Relaxed structures from a DFT study of an adlayer of CO on Al/Ir-terminated IrAl(110)

They can include metastable forms and reference structures, such as a clean host or a free molecule. Learned potentials proposed many of the starting structures, and made any amorphous part.

A slab (Al32C14Ir32O14), relaxed in rev-vdW-DF2 with the first 32 atoms held:
92
Lattice="10.4141 0 0 -3.4714 9.8185 0 0 0 22.5" pbc="T T F"
Ir 0.868 1.227 6
Al 3.471 1.227 6
Ir 6.075 1.227 6
Al 8.678 1.227 6
Al 0 3.682 6
Ir 2.603 3.682 6
Al 5.207 3.682 6
Ir 7.81 3.682 6
Ir -0.868 6.136 6
Al 1.736 6.136 6
Ir 4.339 6.136 6
Al 6.943 6.136 6
Al -1.736 8.591 6
Ir 0.868 8.591 6
Al 3.471 8.591 6
Ir 6.075 8.591 6
Al 0 0 8.126
Ir 2.603 0 8.126
Al 5.207 0 8.126
Ir 7.81 0 8.126
Ir -0.868 2.455 8.126
Al 1.736 2.455 8.126
Ir 4.339 2.455 8.126
Al 6.943 2.455 8.126
Al -1.736 4.909 8.126
Ir 0.868 4.909 8.126
Al 3.471 4.909 8.126
Ir 6.075 4.909 8.126
Ir -2.603 7.364 8.126
Al 0 7.364 8.126
Ir 2.603 7.364 8.126
Al 5.207 7.364 8.126
Al 3.47 1.22 10.199
Al 8.677 1.22 10.199
Al -0.005 3.691 10.203
Ir 2.608 3.7 10.246
Al 5.202 3.691 10.203
Ir 7.816 3.7 10.246
Al 1.738 6.143 10.223
Al 6.945 6.143 10.223
Al -1.725 8.585 10.218
Al 3.482 8.585 10.218
Ir 0.853 1.208 10.259
Ir 6.06 1.208 10.259
Ir -0.861 6.139 10.309
Ir 4.346 6.139 10.309
Ir 0.874 8.587 10.282
Ir 6.081 8.587 10.282
Al 1.699 2.418 12.271
Al 6.906 2.418 12.271
Ir 4.28 2.457 12.376
Ir 9.487 2.457 12.376
Ir 0.876 4.827 12.414
Ir 6.083 4.827 12.414
Ir -2.602 7.421 12.415
Ir 2.605 7.421 12.415
Ir -0.812 9.817 12.404
Ir 4.395 9.817 12.404
Al 0.052 0.055 12.547
Al 5.259 0.055 12.547
Al -1.734 4.956 12.519
Al 3.473 4.956 12.519
Al 0.02 7.325 12.517
Al 5.227 7.325 12.518
C 3.791 2.522 14.189
C 8.998 2.522 14.189
C 0.879 4.383 14.236
C 6.086 4.383 14.236
C -2.591 7.638 14.273
C 2.616 7.638 14.272
C -0.582 9.688 14.259
C 4.625 9.688 14.259
C 0.339 0.554 14.588
C 5.546 0.554 14.588
C -1.799 5.094 14.602
C 3.408 5.094 14.602
C 0.083 7.063 14.586
C 5.29 7.063 14.586
O 3.447 2.488 15.297
O 8.654 2.488 15.297
O 0.813 4.038 15.344
O 6.02 4.038 15.344
O -2.541 7.832 15.417
O 2.666 7.832 15.417
O -0.425 9.637 15.408
O 4.782 9.637 15.408
O 0.56 0.948 15.637
O 5.767 0.948 15.637
O 3.308 5.186 15.736
O 8.515 5.186 15.736
O 0.194 6.881 15.709
O 5.4 6.882 15.71

A slab (Al32C16Ir32O16), relaxed in rev-vdW-DF2 with the first 32 atoms held:
96
Lattice="10.4141 0 0 -3.4714 9.8185 0 0 0 22.5" pbc="T T F"
Ir 0.868 1.227 6
Al 3.471 1.227 6
Ir 6.075 1.227 6
Al 8.678 1.227 6
Al 0 3.682 6
Ir 2.603 3.682 6
Al 5.207 3.682 6
Ir 7.81 3.682 6
Ir -0.868 6.136 6
Al 1.736 6.136 6
Ir 4.339 6.136 6
Al 6.943 6.136 6
Al -1.736 8.591 6
Ir 0.868 8.591 6
Al 3.471 8.591 6
Ir 6.075 8.591 6
Al 0 0 8.126
Ir 2.603 0 8.126
Al 5.207 0 8.126
Ir 7.81 0 8.126
Ir -0.868 2.455 8.126
Al 1.736 2.455 8.126
Ir 4.339 2.455 8.126
Al 6.943 2.455 8.126
Al -1.736 4.909 8.126
Ir 0.868 4.909 8.126
Al 3.471 4.909 8.126
Ir 6.075 4.909 8.126
Ir -2.603 7.364 8.126
Al 0 7.364 8.126
Ir 2.603 7.364 8.126
Al 5.207 7.364 8.126
Al 3.473 1.228 10.201
Al 8.68 1.228 10.201
Al 0.001 3.683 10.201
Al 5.208 3.683 10.201
Al 1.737 6.138 10.201
Al 6.944 6.138 10.201
Al -1.734 8.592 10.201
Al 3.473 8.592 10.201
Ir 0.869 1.228 10.278
Ir 6.076 1.228 10.278
Ir 2.605 3.683 10.278
Ir 7.812 3.683 10.278
Ir -0.867 6.137 10.278
Ir 4.341 6.137 10.278
Ir 0.869 8.592 10.278
Ir 6.076 8.592 10.278
Ir 2.607 0.004 12.375
Ir 7.814 0.004 12.375
Ir -0.864 2.458 12.375
Ir 4.343 2.458 12.375
Ir 0.872 4.913 12.375
Ir 6.079 4.913 12.375
Ir -2.6 7.368 12.375
Ir 2.607 7.367 12.375
Al 0.003 0.003 12.489
Al 5.21 0.002 12.489
Al 1.739 2.457 12.489
Al 6.946 2.457 12.489
Al -1.733 4.912 12.489
Al 3.474 4.912 12.489
Al 0.003 7.366 12.489
Al 5.21 7.366 12.49
C 2.614 0.009 14.245
C 7.821 0.009 14.245
C -0.857 2.464 14.245
C 4.35 2.463 14.245
C 0.878 4.918 14.245
C 6.085 4.918 14.245
C -2.593 7.373 14.245
C 2.614 7.372 14.245
C 0.012 0.011 14.563
C 5.218 0.01 14.563
C 1.747 2.465 14.562
C 6.954 2.465 14.562
C -1.725 4.92 14.562
C 3.483 4.919 14.562
C 0.011 7.374 14.562
C 5.218 7.374 14.563
O 2.619 0.014 15.406
O 7.827 0.014 15.406
O -0.852 2.469 15.406
O 4.355 2.469 15.406
O 0.883 4.923 15.406
O 6.09 4.923 15.406
O -2.588 7.378 15.406
O 2.619 7.378 15.406
O 0.018 0.015 15.702
O 5.224 0.014 15.702
O 1.753 2.469 15.702
O 6.96 2.469 15.702
O -1.719 4.924 15.702
O 3.489 4.924 15.702
O 0.017 7.379 15.702
O 5.224 7.378 15.703

A slab (Al32C17Ir32O17), relaxed in rev-vdW-DF2 with the first 32 atoms held:
98
Lattice="10.4141 0 0 -3.4714 9.8185 0 0 0 22.5" pbc="T T F"
Ir 0.868 1.227 6
Al 3.471 1.227 6
Ir 6.075 1.227 6
Al 8.678 1.227 6
Al 0 3.682 6
Ir 2.603 3.682 6
Al 5.207 3.682 6
Ir 7.81 3.682 6
Ir -0.868 6.136 6
Al 1.736 6.136 6
Ir 4.339 6.136 6
Al 6.943 6.136 6
Al -1.736 8.591 6
Ir 0.868 8.591 6
Al 3.471 8.591 6
Ir 6.075 8.591 6
Al 0 0 8.126
Ir 2.603 0 8.126
Al 5.207 0 8.126
Ir 7.81 0 8.126
Ir -0.868 2.455 8.126
Al 1.736 2.455 8.126
Ir 4.339 2.455 8.126
Al 6.943 2.455 8.126
Al -1.736 4.909 8.126
Ir 0.868 4.909 8.126
Al 3.471 4.909 8.126
Ir 6.075 4.909 8.126
Ir -2.603 7.364 8.126
Al 0 7.364 8.126
Ir 2.603 7.364 8.126
Al 5.207 7.364 8.126
Ir 0.863 1.23 10.231
Al 8.701 1.231 10.202
Al 0.03 3.674 10.206
Al 1.74 6.113 10.199
Al 6.941 6.146 10.194
Al -1.773 8.584 10.204
Ir 0.834 8.563 10.238
Al 3.478 8.587 10.182
Al 3.467 1.212 10.317
Ir 6.073 1.271 10.267
Ir 2.639 3.653 10.314
Al 5.211 3.685 10.268
Ir 7.834 3.683 10.266
Ir -0.863 6.123 10.268
Ir 4.333 6.136 10.266
Ir 6.053 8.598 10.259
Al 1.883 9.701 12.205
Ir -0.779 2.453 12.368
Ir 0.905 4.904 12.378
Ir 6.138 4.981 12.358
Ir 2.608 7.322 12.35
Ir 7.745 7.346 12.364
Ir -1.101 9.704 12.402
Ir 4.386 9.817 12.352
Al 1.858 2.378 12.476
Al 7.072 2.52 12.52
Al -1.698 4.927 12.486
Al 3.523 4.919 12.538
Al -0.049 7.363 12.501
Al 5.191 7.375 12.524
Ir 4.568 2.631 12.709
Al 6.877 9.796 12.798
C 4.04 0.701 13.263
C 7.304 0.113 14.145
C -0.583 2.516 14.221
C 0.926 4.967 14.247
C 6.125 5.028 14.225
C 7.636 7.36 14.225
C 2.37 7.523 14.2
C -1.02 9.817 14.445
C 2.076 2.539 14.539
O 3.716 0.44 14.645
C 7.287 2.625 14.619
C 4.727 2.708 14.557
C -1.663 4.967 14.554
C 3.516 5.069 14.629
C -0.17 7.394 14.585
C 5.012 7.457 14.611
C 6.713 9.788 14.954
O 6.923 0.105 15.239
O 2.275 7.622 15.348
O -0.442 2.601 15.37
O 0.941 5.017 15.405
O 6.129 5.062 15.387
O 7.526 7.318 15.38
O -1.731 9.678 15.441
O 2.156 2.63 15.673
O 4.782 2.668 15.71
O -1.655 5.004 15.693
O -0.304 7.422 15.715
O 4.85 7.537 15.735
O 7.403 2.67 15.751
O 3.51 5.128 15.767
O 9.657 0.022 15.968
C 4.252 0.03 17.798
O 3.687 0.908 18.238
